Relaxed structures from a DFT study of these cases:
- bis(tert-butylimido)bis(dimethylamido)molybdenum adsorbed on a full inhibitor layer of trimethoxy(propyl)silane (bound by Si(nPr)(OMe)3 → SiC5H13O2* + CH2O* + ½ H2; 2.0 per nm²) on bare W(110)
- the reaction [CH2O]* + Mo(NtBu)2(NMe2)2 → NMe2* + [CH2O]Mo(NtBu)2(NMe2)* (Mo(NtBu)2(NMe2)2 = bis(tert-butylimido)bis(dimethylamido)molybdenum) at a full inhibitor layer of trimethoxy(propyl)silane (bound by Si(nPr)(OMe)3 → SiC5H13O2* + CH2O* + ½ H2; 2.0 per nm²) on bare W(110)
- the reaction Mo(NtBu)2(NMe2)2 → Mo(NtBu)2(NMe2)* + NMe2* (Mo(NtBu)2(NMe2)2 = bis(tert-butylimido)bis(dimethylamido)molybdenum) at a full inhibitor layer of trimethoxy(propyl)silane (bound by Si(nPr)(OMe)3 → SiC5H13O2* + CH2O* + ½ H2; 2.0 per nm²) on bare W(110)
- the reaction Mo(NtBu)2(NMe2)2 → Mo(NtBu)(NMe2)2* + NtBu* (Mo(NtBu)2(NMe2)2 = bis(tert-butylimido)bis(dimethylamido)molybdenum) at a full inhibitor layer of trimethoxy(propyl)silane (bound by Si(nPr)(OMe)3 → SiC5H13O2* + CH2O* + ½ H2; 2.0 per nm²) on bare W(110)
- bis(tert-butylimido)bis(dimethylamido)molybdenum adsorbed on a full inhibitor layer of trimethoxy(propyl)silane (bound by Si(nPr)(OMe)3 → SiC5H13O2* + CH2O* + ½ H2; 2.0 per nm²), less one molecule per cell, on bare W(110)
- the reaction Mo(NtBu)2(NMe2)2 → Mo(NtBu)2(NMe2)* + NMe2* (Mo(NtBu)2(NMe2)2 = bis(tert-butylimido)bis(dimethylamido)molybdenum) at a full inhibitor layer of trimethoxy(propyl)silane (bound by Si(nPr)(OMe)3 → SiC5H13O2* + CH2O* + ½ H2; 2.0 per nm²), less one molecule per cell, on bare W(110)
- the reaction [CH2O]* + Mo(NtBu)2(NMe2)2 → NMe2* + [CH2O]Mo(NtBu)2(NMe2)* (Mo(NtBu)2(NMe2)2 = bis(tert-butylimido)bis(dimethylamido)molybdenum) at a full inhibitor layer of trimethoxy(propyl)silane (bound by Si(nPr)(OMe)3 → SiC5H13O2* + CH2O* + ½ H2; 2.0 per nm²), less one molecule per cell, on bare W(110)
- the reaction Mo(NtBu)2(NMe2)2 → Mo(NtBu)(NMe2)2* + NtBu* (Mo(NtBu)2(NMe2)2 = bis(tert-butylimido)bis(dimethylamido)molybdenum) at a full inhibitor layer of trimethoxy(propyl)silane (bound by Si(nPr)(OMe)3 → SiC5H13O2* + CH2O* + ½ H2; 2.0 per nm²), less one molecule per cell, on bare W(110)

They can include metastable forms and reference structures, such as a clean host or a free molecule. Learned potentials proposed many of the starting structures, and made any amorphous part.

A slab (C30H75MoN4O9Si3W84), relaxed in r2SCAN+rVV10 with the first 42 atoms held:
206
Lattice="12.9382 0 0 -5.9863 11.47 0 0 0 30" pbc="T T F"
W 3.862 0.273 6
W 11.586 0.819 6
W 6.373 1.365 6
W 1.159 1.912 6
W 8.883 2.458 6
W 3.669 3.004 6
W -1.545 3.55 6
W 6.179 4.096 6
W 0.965 4.643 6
W 8.69 5.189 6
W 3.476 5.735 6
W -1.738 6.281 6
W 5.986 6.827 6
W 0.772 7.374 6
W 8.497 7.92 6
W 3.283 8.466 6
W -1.931 9.012 6
W 5.793 9.558 6
W 0.579 10.104 6
W -4.635 10.651 6
W 3.09 11.197 6
W 0 0 8.235
W 7.724 0.546 8.235
W 2.51 1.092 8.235
W 10.235 1.639 8.235
W 5.021 2.185 8.235
W -0.193 2.731 8.235
W 7.531 3.277 8.235
W 2.317 3.823 8.235
W 10.042 4.37 8.235
W 4.828 4.916 8.235
W -0.386 5.462 8.235
W 7.338 6.008 8.235
W 2.124 6.554 8.235
W -3.09 7.101 8.235
W 4.635 7.647 8.235
W -0.579 8.193 8.235
W 7.145 8.739 8.235
W 1.931 9.285 8.235
W -3.283 9.832 8.235
W 4.441 10.378 8.235
W -0.772 10.924 8.235
W 11.593 0.815 10.449
W 0.807 7.377 10.45
W -4.622 10.645 10.418
W 3.868 0.277 10.484
W 6.375 1.364 10.477
W 1.153 1.924 10.479
W 8.873 2.465 10.471
W 3.672 2.995 10.476
W -1.551 3.52 10.492
W 6.17 4.103 10.488
W 0.961 4.652 10.453
W 8.694 5.187 10.491
W 3.486 5.734 10.493
W -1.74 6.276 10.461
W 5.99 6.824 10.452
W 8.497 7.908 10.476
W 3.274 8.467 10.497
W -1.932 9.005 10.463
W 5.773 9.557 10.468
W 0.571 10.112 10.475
W 3.085 11.197 10.494
W 7.708 0.526 12.619
W 10.087 4.414 12.644
W 4.807 4.952 12.639
W -0.368 5.42 12.588
W -0.545 8.135 12.577
W 7.178 8.744 12.617
W -3.299 9.83 12.635
W 6.975 11.411 12.561
W 2.456 1.073 12.676
W 10.2 1.617 12.735
W 5.005 2.169 12.696
W -0.197 2.746 12.693
W 7.497 3.284 12.656
W 2.325 3.807 12.695
W 7.321 6.025 12.703
W 2.117 6.51 12.74
W -3.053 7.171 12.716
W 4.567 7.693 12.717
W 1.922 9.322 12.698
W 4.469 10.409 12.695
W -0.796 10.925 12.665
O 11.666 1.83 14.333
C -1.952 8.556 14.332
O -2.053 9.999 14.302
C 11.675 0.393 14.355
O 8.551 6.554 14.381
C 7.433 7.395 14.462
H -0.829 8.347 14.539
H 12.763 0.084 14.561
H 7.729 8.483 14.625
Si 9.25 2.657 14.831
Si 3.069 2.774 14.844
O 2.562 1.094 14.885
O 4.779 2.37 14.882
O 7.616 3.161 14.887
O 9.982 4.218 14.853
O 2.215 6.645 14.932
Si 3.383 7.937 14.934
O 2.229 9.269 14.869
H 11.153 0.015 15.238
H -2.43 8.158 15.233
H 6.753 7.084 15.252
H 6.187 4.486 15.499
H 0.232 6.71 15.506
H 0.647 10.414 15.458
H -4.37 10.879 15.541
H 6.337 1.261 15.581
H -1.904 5.813 15.56
H 4.751 0.455 15.698
H -1.06 4.244 15.684
H 1.072 5.172 15.744
C 5.283 1.404 15.809
C -2.023 4.753 15.787
C 1.176 6.255 15.818
H 5.988 9.356 15.751
C 1.232 9.579 15.844
C 1.907 0.388 15.925
C 7.145 4.107 15.854
H 7.855 4.93 15.947
H 0.568 8.731 16.014
H 1.018 0.932 16.267
H 3.281 11.404 16.267
H 3.657 5.241 16.455
C 9.624 2.036 16.578
H 10.713 1.969 16.676
C 2.796 3.268 16.661
H 2.591 0.249 16.767
H 5.166 1.784 16.83
H 1.745 3.54 16.801
H 7.018 3.597 16.813
H -2.404 4.641 16.804
H 1.415 6.548 16.844
H 8.755 6.806 16.812
C 3.832 8.068 16.797
C 6.077 9.196 16.83
H 1.705 9.858 16.786
H 7.898 0.791 16.922
H 5.745 7.052 16.86
H -3.311 9.029 16.882
C 8.988 0.713 16.986
H 4.746 4.046 17.102
C 3.711 4.392 17.146
H 3.456 9.039 17.138
H 7.137 9.114 17.074
H 2.954 2.385 17.294
H 9.309 2.824 17.279
H 3.23 7.322 17.326
C 5.285 7.966 17.252
H 5.683 10.086 17.33
C 8.806 6.771 17.909
C -3.143 8.972 17.967
H -1.186 3.376 18.217
H 8.95 5.733 18.215
H -2.226 9.513 18.204
H 7.835 7.109 18.303
H 5.322 7.869 18.344
C 9.378 0.29 18.398
H 0.152 4.524 18.369
N -3.038 7.592 18.395
H -3.987 9.494 18.448
H 10.466 0.25 18.506
C 3.405 4.847 18.568
H 2.396 5.259 18.64
H 1.281 8.347 18.622
H 2.991 10.777 18.656
C -0.375 3.708 18.866
H 4.108 5.612 18.911
H 0.322 2.877 19.004
H 9.004 1.006 19.135
H 0.119 10.497 19.207
H 3.458 4.005 19.265
C 1.542 8.221 19.675
H 1.641 7.154 19.877
H 2.51 8.697 19.853
N -1.74 5.354 20.006
Mo -2.127 7.078 20.058
H 10.273 2.891 20.16
C -0.928 4.182 20.214
N -0.805 8.211 20.279
C 0.331 10.336 20.267
H 1.258 10.856 20.517
C 0.458 8.835 20.563
H 0.871 5.266 20.733
C 11.119 3.09 20.819
H 11.683 2.162 20.949
H -0.482 10.77 20.852
C 0.226 4.502 21.168
H 0.828 3.61 21.362
H 8.864 5.343 21.535
N -3.37 7.317 21.561
H 10.738 3.405 21.792
H -2.854 9.321 21.902
H 7.653 6.55 22.005
C 0.798 8.62 22.042
H -0.162 4.878 22.117
C 8.713 6.27 22.085
H -4.552 8.929 22.237
H 0.875 7.553 22.257
C -3.52 8.556 22.299
H 1.748 9.099 22.291
H 0.016 9.043 22.675
H 8.924 6.087 23.149
H -3.289 8.408 23.364

A slab (C30H75MoN4O9Si3W84), relaxed in r2SCAN+rVV10 with the first 42 atoms held:
206
Lattice="12.9382 0 0 -5.9863 11.47 0 0 0 30" pbc="T T F"
W 3.862 0.273 6
W 11.586 0.819 6
W 6.373 1.365 6
W 1.159 1.912 6
W 8.883 2.458 6
W 3.669 3.004 6
W -1.545 3.55 6
W 6.179 4.096 6
W 0.965 4.643 6
W 8.69 5.189 6
W 3.476 5.735 6
W -1.738 6.281 6
W 5.986 6.827 6
W 0.772 7.374 6
W 8.497 7.92 6
W 3.283 8.466 6
W -1.931 9.012 6
W 5.793 9.558 6
W 0.579 10.104 6
W -4.635 10.651 6
W 3.09 11.197 6
W 0 0 8.235
W 7.724 0.546 8.235
W 2.51 1.092 8.235
W 10.235 1.639 8.235
W 5.021 2.185 8.235
W -0.193 2.731 8.235
W 7.531 3.277 8.235
W 2.317 3.823 8.235
W 10.042 4.37 8.235
W 4.828 4.916 8.235
W -0.386 5.462 8.235
W 7.338 6.008 8.235
W 2.124 6.554 8.235
W -3.09 7.101 8.235
W 4.635 7.647 8.235
W -0.579 8.193 8.235
W 7.145 8.739 8.235
W 1.931 9.285 8.235
W -3.283 9.832 8.235
W 4.441 10.378 8.235
W -0.772 10.924 8.235
W 5.997 6.82 10.439
W -4.62 10.644 10.417
W 3.868 0.277 10.485
W 11.591 0.816 10.451
W 6.375 1.363 10.479
W 1.15 1.926 10.479
W 8.872 2.465 10.471
W 3.671 2.993 10.477
W -1.553 3.524 10.497
W 6.17 4.102 10.487
W 0.958 4.652 10.457
W 8.699 5.187 10.496
W 3.482 5.731 10.489
W -1.74 6.278 10.469
W 0.806 7.375 10.455
W 8.5 7.907 10.479
W 3.273 8.468 10.485
W -1.93 9.003 10.47
W 5.779 9.561 10.462
W 0.57 10.112 10.477
W 3.086 11.196 10.492
W 7.708 0.528 12.622
W 4.807 4.946 12.634
W -0.368 5.42 12.599
W -0.535 8.134 12.597
W 7.181 8.745 12.616
W -3.299 9.831 12.635
W 6.981 11.411 12.555
W 2.455 1.075 12.675
W 10.197 1.618 12.72
W 4.997 2.172 12.701
W -0.208 2.743 12.7
W 7.49 3.284 12.655
W 2.319 3.809 12.694
W 10.085 4.415 12.659
W 7.328 6.029 12.706
W 2.12 6.509 12.743
W -3.051 7.174 12.737
W 4.592 7.684 12.656
W 1.936 9.317 12.69
W 4.478 10.41 12.693
W -0.79 10.927 12.669
C 11.687 0.363 14.344
O 11.638 1.801 14.335
C -1.941 8.576 14.349
O -2.044 10.019 14.294
O 8.522 6.57 14.406
C 7.391 7.392 14.471
H 12.78 0.083 14.562
H -0.817 8.377 14.567
H 7.661 8.49 14.635
Si 9.184 2.629 14.82
Si 3.036 2.77 14.847
O 2.417 9.288 14.849
O 2.538 1.091 14.882
O 4.749 2.384 14.897
O 7.564 3.174 14.894
O 9.953 4.167 14.896
Si 3.494 7.908 14.862
O 2.294 6.661 14.956
H 5.18 11.431 15.214
H 6.705 7.082 15.263
H -2.428 8.193 15.251
H 6.171 4.593 15.372
H -4.295 10.82 15.533
H 4.794 0.439 15.643
H 6.321 1.355 15.693
H -1.097 4.103 15.749
H -1.889 5.701 15.673
H 0.443 7.261 15.677
H 1.678 10.99 15.712
C 5.243 1.418 15.831
C 7.086 4.179 15.8
H 0.812 5.526 15.766
C 1.965 0.329 15.932
C -2.048 4.636 15.858
H 7.831 4.969 15.907
C 1.228 6.529 15.885
H 0.633 9.568 15.871
C 1.671 9.91 15.888
H 5.846 9.334 16.218
H 9.514 0.7 16.255
H 1.074 0.828 16.33
C 9.568 1.773 16.473
H 3.538 5.258 16.471
C 2.684 3.29 16.643
C 4.212 7.987 16.623
H 2.694 0.192 16.736
H 10.626 1.963 16.694
H 1.629 3.59 16.698
H -3.736 7.268 16.685
H 4.372 10.139 16.692
H 6.87 3.716 16.764
H 4.863 7.114 16.758
H 5.013 1.746 16.85
H 10.489 4.492 16.865
H 1.604 6.663 16.902
C 4.999 9.266 16.912
H 2.121 9.687 16.858
H 7.88 8.37 17.074
H 4.617 4.078 17.164
C 3.575 4.415 17.165
H 2.779 2.418 17.304
H 3.413 7.87 17.369
C -4.086 7.999 17.429
H 7.67 1.85 17.511
H -3.392 8.837 17.464
H -1.21 10.257 17.568
C 8.728 2.035 17.724
H 8.797 3.087 18.023
H -0.23 7.97 17.995
H 8.399 5.394 18.127
H 6.938 6.393 18.227
H 0.235 11.023 18.257
C 5.491 9.374 18.353
H 6.047 10.301 18.518
C -0.752 10.612 18.495
H 9.07 0.091 18.618
C 3.204 4.871 18.572
H 2.168 5.221 18.611
H 6.15 8.543 18.617
C 7.91 6.194 18.703
N 8.727 7.39 18.734
H 1.237 8.688 18.693
C 9.16 1.148 18.888
H 3.847 5.685 18.917
C 0.225 8.339 18.917
H -1.372 11.413 18.902
H -2.147 4.232 19.103
H -0.708 5.266 19.089
H 4.649 9.361 19.051
H 10.206 1.328 19.151
H 3.293 4.047 19.286
C -0.627 9.466 19.508
H 0.29 7.511 19.623
C -1.249 4.509 19.66
H 7.719 5.822 19.711
H 8.551 1.321 19.779
H -0.615 3.624 19.761
N -1.949 8.975 19.802
Mo -3.118 7.765 20.324
H 1.007 10.375 20.612
C 0.007 9.978 20.806
N -2.429 6.243 20.859
H -4.271 10.376 20.877
C -1.642 5.054 21.04
H 9.544 3.786 21.201
H -0.606 10.769 21.241
H 0.225 6.118 21.343
H 0.084 9.164 21.528
C -4.678 9.859 21.747
H 7.163 9.922 21.7
C 10.443 4.014 21.778
N -4.236 8.48 21.775
H 11.007 3.089 21.923
C -0.391 5.381 21.861
H 0.207 4.481 22.024
H -4.351 10.398 22.649
H 10.141 4.395 22.756
H -0.674 5.794 22.831
H 8.605 6.75 22.947
C 8.236 7.774 22.948
H 7.137 7.749 22.984
H 8.581 8.268 23.869

A slab (C18H45O9Si3W84), relaxed in r2SCAN+rVV10 with the first 42 atoms held:
159
Lattice="12.9382 0 0 -5.9863 11.47 0 0 0 27.5" pbc="T T F"
W 3.862 0.273 6
W 11.586 0.819 6
W 6.373 1.365 6
W 1.159 1.912 6
W 8.883 2.458 6
W 3.669 3.004 6
W -1.545 3.55 6
W 6.179 4.096 6
W 0.965 4.643 6
W 8.69 5.189 6
W 3.476 5.735 6
W -1.738 6.281 6
W 5.986 6.827 6
W 0.772 7.374 6
W 8.497 7.92 6
W 3.283 8.466 6
W -1.931 9.012 6
W 5.793 9.558 6
W 0.579 10.104 6
W -4.635 10.651 6
W 3.09 11.197 6
W 0 0 8.235
W 7.724 0.546 8.235
W 2.51 1.092 8.235
W 10.235 1.639 8.235
W 5.021 2.185 8.235
W -0.193 2.731 8.235
W 7.531 3.277 8.235
W 2.317 3.823 8.235
W 10.042 4.37 8.235
W 4.828 4.916 8.235
W -0.386 5.462 8.235
W 7.338 6.008 8.235
W 2.124 6.554 8.235
W -3.09 7.101 8.235
W 4.635 7.647 8.235
W -0.579 8.193 8.235
W 7.145 8.739 8.235
W 1.931 9.285 8.235
W -3.283 9.832 8.235
W 4.441 10.378 8.235
W -0.772 10.924 8.235
W 11.591 0.816 10.45
W 5.997 6.821 10.439
W -4.62 10.643 10.416
W 3.868 0.277 10.484
W 6.375 1.364 10.479
W 1.151 1.925 10.478
W 8.871 2.466 10.471
W 3.672 2.994 10.476
W -1.553 3.524 10.496
W 6.171 4.104 10.489
W 0.959 4.652 10.456
W 8.697 5.187 10.497
W 3.483 5.731 10.488
W -1.741 6.278 10.47
W 0.805 7.375 10.457
W 8.499 7.906 10.48
W 3.271 8.469 10.485
W -1.929 9.002 10.47
W 5.778 9.561 10.462
W 0.57 10.112 10.478
W 3.085 11.197 10.492
W 7.708 0.529 12.623
W 4.808 4.949 12.635
W -0.368 5.42 12.598
W -0.537 8.134 12.598
W 7.18 8.742 12.621
W -3.301 9.831 12.632
W 6.98 11.409 12.553
W 2.456 1.075 12.672
W 10.199 1.618 12.717
W 5 2.171 12.699
W -0.207 2.742 12.698
W 7.491 3.286 12.656
W 2.32 3.809 12.692
W 10.086 4.412 12.66
W 7.328 6.035 12.716
W 2.118 6.509 12.744
W -3.052 7.171 12.735
W 4.593 7.683 12.651
W 1.934 9.318 12.693
W 4.478 10.409 12.691
W -0.79 10.926 12.669
C 11.681 0.364 14.34
O 11.637 1.802 14.332
O -2.054 10.018 14.292
O 8.536 6.563 14.411
C -1.96 8.574 14.351
C 7.416 7.4 14.491
H 12.773 0.08 14.557
H -0.837 8.37 14.57
H 7.701 8.493 14.646
Si 9.185 2.623 14.816
Si 3.045 2.767 14.84
O 2.549 1.086 14.877
O 4.757 2.382 14.896
O 7.571 3.183 14.899
O 9.962 4.158 14.897
Si 3.487 7.905 14.85
O 2.416 9.284 14.862
O 2.285 6.663 14.959
H 5.172 11.435 15.211
H 6.734 7.094 15.287
H -2.454 8.197 15.252
H 6.225 4.648 15.369
H -4.311 10.83 15.527
H 4.789 0.443 15.658
H 6.328 1.34 15.675
H -1.071 4.107 15.708
H -1.894 5.689 15.693
H 0.433 7.266 15.676
C 5.253 1.417 15.83
C 7.1 4.177 15.82
H 0.817 5.537 15.802
H 0.614 9.603 15.833
H 1.745 10.965 15.818
C 1.944 0.342 15.921
C -2.028 4.618 15.853
C 1.224 6.545 15.896
C 1.668 9.879 15.917
H 7.872 4.929 15.99
H 5.8 9.344 15.969
H 9.492 0.692 16.261
H 1.048 0.852 16.291
C 9.574 1.765 16.465
H 3.514 5.264 16.459
C 2.687 3.287 16.632
C 4.271 7.955 16.577
H 2.652 0.212 16.745
H 10.64 1.935 16.661
H 1.63 3.579 16.687
H 4.902 7.06 16.656
H 5.043 1.76 16.85
H 6.819 3.689 16.754
C 5.122 9.202 16.819
H 4.475 10.087 16.834
H 10.535 4.435 16.864
H 1.606 6.703 16.908
H 2.067 9.564 16.884
H 4.618 4.094 17.127
C 3.572 4.418 17.147
H 2.789 2.418 17.295
H 3.521 7.853 17.374
H 7.707 1.862 17.551
C 8.767 2.07 17.727
H 8.829 3.135 17.978
H 6.619 8.303 18.099
C 5.926 9.149 18.112
H 6.512 10.06 18.26
C 3.218 4.86 18.563
H 2.177 5.19 18.622
H 9.158 0.172 18.696
C 9.249 1.24 18.913
H 3.852 5.683 18.901
H 5.271 9.026 18.978
H 10.302 1.44 19.125
H 3.335 4.034 19.269
H 8.675 1.451 19.818

A slab (C18H45O9Si3W84), relaxed in r2SCAN+rVV10 with the first 42 atoms held:
159
Lattice="12.9382 0 0 -5.9863 11.47 0 0 0 27.5" pbc="T T F"
W 3.862 0.273 6
W 11.586 0.819 6
W 6.373 1.365 6
W 1.159 1.912 6
W 8.883 2.458 6
W 3.669 3.004 6
W -1.545 3.55 6
W 6.179 4.096 6
W 0.965 4.643 6
W 8.69 5.189 6
W 3.476 5.735 6
W -1.738 6.281 6
W 5.986 6.827 6
W 0.772 7.374 6
W 8.497 7.92 6
W 3.283 8.466 6
W -1.931 9.012 6
W 5.793 9.558 6
W 0.579 10.104 6
W -4.635 10.651 6
W 3.09 11.197 6
W 0 0 8.235
W 7.724 0.546 8.235
W 2.51 1.092 8.235
W 10.235 1.639 8.235
W 5.021 2.185 8.235
W -0.193 2.731 8.235
W 7.531 3.277 8.235
W 2.317 3.823 8.235
W 10.042 4.37 8.235
W 4.828 4.916 8.235
W -0.386 5.462 8.235
W 7.338 6.008 8.235
W 2.124 6.554 8.235
W -3.09 7.101 8.235
W 4.635 7.647 8.235
W -0.579 8.193 8.235
W 7.145 8.739 8.235
W 1.931 9.285 8.235
W -3.283 9.832 8.235
W 4.441 10.378 8.235
W -0.772 10.924 8.235
W 0.952 4.639 10.442
W 0.804 7.38 10.446
W -4.622 10.644 10.412
W 3.874 0.273 10.484
W 11.588 0.815 10.458
W 6.374 1.362 10.485
W 1.152 1.925 10.475
W 8.87 2.466 10.477
W 3.666 2.985 10.477
W -1.553 3.528 10.491
W 6.173 4.1 10.485
W 8.692 5.19 10.49
W 3.481 5.729 10.471
W -1.739 6.28 10.465
W 5.977 6.833 10.465
W 8.497 7.904 10.48
W 3.294 8.493 10.497
W -1.927 9.002 10.471
W 5.785 9.559 10.463
W 0.581 10.107 10.492
W 3.079 11.207 10.499
W 7.714 0.513 12.638
W 10.092 4.432 12.643
W 4.808 4.919 12.599
W -0.353 5.423 12.604
W 2.123 6.517 12.577
W -0.532 8.118 12.604
W 7.18 8.748 12.61
W -3.302 9.827 12.617
W 6.965 11.408 12.559
W 2.462 1.073 12.669
W 10.198 1.636 12.735
W 4.991 2.167 12.714
W -0.202 2.757 12.683
W 7.484 3.279 12.661
W 2.318 3.803 12.716
W 7.35 6.027 12.711
W -3.048 7.17 12.733
W 4.595 7.629 12.686
W 1.937 9.291 12.743
W -0.786 10.92 12.671
W 4.457 10.415 12.787
O 11.682 1.902 14.322
O -2.027 9.988 14.271
C 11.726 0.472 14.38
O 8.533 6.56 14.409
C -1.94 8.543 14.355
H -0.101 0.201 14.533
C 7.408 7.39 14.479
H -0.834 8.31 14.605
H 7.682 8.481 14.646
Si 9.203 2.707 14.818
O 2.528 1.006 14.854
Si 2.955 2.713 14.882
O 7.579 3.247 14.891
O 10.002 4.225 14.885
O 4.42 7.659 14.902
Si 3.843 9.282 14.907
O 4.685 2.417 14.954
O 2.125 9.038 15.026
H -2.464 8.187 15.248
H 11.273 0.133 15.308
H 6.293 4.781 15.265
H 6.715 7.08 15.262
H -0.934 4.425 15.376
H -4.23 10.666 15.401
H 4.344 5.706 15.503
H 2.78 6.529 15.475
H 4.834 0.481 15.708
C 3.842 6.651 15.716
H 0.297 9.694 15.684
H 1.572 10.914 15.742
H 6.312 1.471 15.751
C 7.069 4.23 15.8
C -1.922 4.681 15.776
H -2.01 5.766 15.849
C 2.026 0.145 15.867
C 5.231 1.482 15.892
C 1.351 9.853 15.907
H 7.861 4.919 16.096
H 6.436 9.863 16.07
H 1.144 0.58 16.344
H 9.175 0.871 16.385
C 9.522 1.902 16.497
H 10.61 1.833 16.61
H 1.287 2.827 16.608
H -3.193 11.435 16.623
C 2.369 3.013 16.67
H 6.638 3.729 16.667
C 4.357 9.739 16.682
H -2.052 4.227 16.76
H 2.107 5.134 16.84
H 3.962 6.919 16.771
H 4.99 1.803 16.911
C 5.855 9.53 16.938
H 1.563 9.584 16.944
H 4.089 10.771 16.919
H 6.062 8.459 17.027
H 2.768 2.198 17.289
C 2.596 4.33 17.394
H 3.665 4.565 17.416
H 3.776 9.123 17.382
H 7.827 2.319 17.763
C 8.909 2.477 17.779
H 9.052 3.56 17.837
H 6.197 11.336 18.087
C 6.352 10.257 18.182
H 7.418 10.084 18.353
H 0.987 4.121 18.832
C 2.063 4.308 18.823
H 9.354 0.739 18.999
C 9.492 1.822 19.027
H 10.566 2.012 19.098
H 5.81 9.928 19.073
H 2.243 5.256 19.338
H 2.538 3.515 19.405
H 9.025 2.199 19.939

A slab (C30H75MoN4O9Si3W84), relaxed in r2SCAN+rVV10 with the first 42 atoms held:
206
Lattice="12.9382 0 0 -5.9863 11.47 0 0 0 30" pbc="T T F"
W 3.862 0.273 6
W 11.586 0.819 6
W 6.373 1.365 6
W 1.159 1.912 6
W 8.883 2.458 6
W 3.669 3.004 6
W -1.545 3.55 6
W 6.179 4.096 6
W 0.965 4.643 6
W 8.69 5.189 6
W 3.476 5.735 6
W -1.738 6.281 6
W 5.986 6.827 6
W 0.772 7.374 6
W 8.497 7.92 6
W 3.283 8.466 6
W -1.931 9.012 6
W 5.793 9.558 6
W 0.579 10.104 6
W -4.635 10.651 6
W 3.09 11.197 6
W 0 0 8.235
W 7.724 0.546 8.235
W 2.51 1.092 8.235
W 10.235 1.639 8.235
W 5.021 2.185 8.235
W -0.193 2.731 8.235
W 7.531 3.277 8.235
W 2.317 3.823 8.235
W 10.042 4.37 8.235
W 4.828 4.916 8.235
W -0.386 5.462 8.235
W 7.338 6.008 8.235
W 2.124 6.554 8.235
W -3.09 7.101 8.235
W 4.635 7.647 8.235
W -0.579 8.193 8.235
W 7.145 8.739 8.235
W 1.931 9.285 8.235
W -3.283 9.832 8.235
W 4.441 10.378 8.235
W -0.772 10.924 8.235
W -1.752 6.284 10.436
W 0.797 7.368 10.447
W -4.618 10.648 10.416
W 3.865 0.274 10.486
W 11.589 0.81 10.46
W 6.367 1.36 10.475
W 1.158 1.934 10.492
W 8.861 2.47 10.462
W 3.66 2.986 10.479
W -1.549 3.541 10.496
W 6.168 4.107 10.478
W 0.957 4.635 10.474
W 8.693 5.192 10.49
W 3.481 5.719 10.477
W 5.98 6.835 10.465
W 8.497 7.909 10.474
W 3.295 8.493 10.495
W -1.924 9.004 10.469
W 5.781 9.563 10.46
W 0.579 10.105 10.483
W 3.077 11.205 10.504
W 2.177 6.603 12.548
W 7.702 0.508 12.628
W 7.47 3.285 12.631
W 4.811 4.921 12.598
W -0.528 8.114 12.577
W 7.194 8.745 12.598
W -3.294 9.828 12.631
W 6.985 11.388 12.567
W 2.466 1.092 12.695
W 10.138 1.644 12.709
W 5.006 2.155 12.684
W -0.254 2.661 12.653
W 10.106 4.432 12.651
W -0.33 5.386 12.68
W 7.358 6.028 12.713
W -3.035 7.169 12.705
W 4.629 7.626 12.697
W -0.789 10.916 12.661
W 1.936 9.307 12.756
W 4.467 10.393 12.811
W 2.313 3.812 12.858
O 11.628 1.735 14.255
C -1.931 8.524 14.335
O -2.019 9.972 14.283
C 11.703 0.309 14.377
N 0.809 4.848 14.428
O 8.552 6.583 14.388
C 7.443 7.433 14.465
H 12.815 0.08 14.574
H 2.034 6.644 14.642
H -0.822 8.283 14.568
H 7.746 8.524 14.607
Si 9.158 2.717 14.796
O 7.522 3.212 14.848
O 2.631 1.048 14.902
O 4.911 2.268 14.89
Si 3.227 2.688 14.948
O 9.954 4.223 14.917
O 4.479 7.663 14.922
O 2.118 9.029 14.979
Si 3.848 9.26 14.975
H -0.873 3.749 15.136
C 1.414 5.922 15.214
H -2.429 8.15 15.235
H 11.258 0.019 15.324
H 6.014 4.5 15.272
H 6.775 7.152 15.277
H 6.483 1.078 15.425
C 0.151 3.951 15.421
H 4.074 5.708 15.363
H 0.664 2.992 15.499
H 0.26 9.729 15.488
H -4.216 10.765 15.47
H 4.883 0.346 15.691
C 6.969 4.211 15.707
H 7.622 5.08 15.749
H 0.646 6.531 15.719
C 5.463 1.271 15.756
H -1.925 5.768 15.757
C 2.03 0.256 15.912
C 4.372 6.622 15.882
H 2.071 5.505 15.978
C 1.229 9.572 15.959
C 10.272 5.025 16.061
H 6.825 9.99 16.149
H 9.15 0.776 16.185
H 1.13 0.745 16.297
H 1.593 10.537 16.327
C 9.437 1.806 16.425
H 0.141 4.425 16.409
H 9.385 5.542 16.419
H 5.335 6.459 16.37
H 10.519 1.77 16.609
H 3.629 6.879 16.64
H 2.725 0.09 16.737
H 6.821 3.797 16.704
H 5.467 1.645 16.785
C 3.03 2.958 16.839
H 1.138 8.87 16.795
C 4.102 9.618 16.843
H -2.245 4.405 16.854
H -1.849 9.875 17.015
H 1.974 3.034 17.102
H 4.756 4.251 17.098
H 3.864 10.66 17.072
H 3.339 1.979 17.228
H -3.612 8.031 17.186
C 6.582 10.111 17.206
H 3.285 9.04 17.295
H 5.65 8.199 17.408
H 6.365 11.17 17.381
H 7.624 2.231 17.511
C 3.822 4.016 17.611
C 5.394 9.248 17.577
C 8.7 2.234 17.696
H 3.25 4.947 17.662
H 7.47 9.851 17.787
H 8.962 3.263 17.963
C -1.561 9.563 18.029
H -1.178 2.868 18.243
C -3.161 7.788 18.161
N -1.754 8.134 18.195
H -0.517 9.832 18.19
H -3.296 6.724 18.353
H 8.589 0.303 18.659
H 0.535 2.989 18.677
Mo -0.283 6.927 18.728
H 5.21 9.334 18.655
H -2.176 10.131 18.744
C 8.976 1.301 18.869
H -3.718 8.35 18.927
H 4.753 2.652 19.019
C 4.145 3.562 19.031
H 10.047 1.208 19.063
C -0.475 2.898 19.08
H 3.721 7.273 19.12
N -0.731 5.294 19.212
H 2.855 9.666 19.292
N 1.112 7.656 19.514
H -0.547 1.956 19.631
H 3.23 3.336 19.586
H 4.695 4.325 19.586
H 8.499 1.655 19.787
H 10.005 3.926 19.795
C -0.78 4.088 19.997
C 3.381 7.106 20.145
H 3.118 6.052 20.25
C 2.514 9.458 20.307
C 2.158 7.976 20.45
H 1.638 10.078 20.509
C 10.751 3.956 20.591
H 1.246 4.319 20.714
H 4.204 7.336 20.827
H 3.309 9.742 21.003
C 0.251 4.14 21.126
H 10.662 3.044 21.186
H -2.401 4.815 21.229
H 0.262 3.203 21.688
H 0.012 4.956 21.809
C 1.666 7.704 21.875
H 1.446 6.644 22.001
H 0.755 8.271 22.07
H 2.426 7.995 22.604
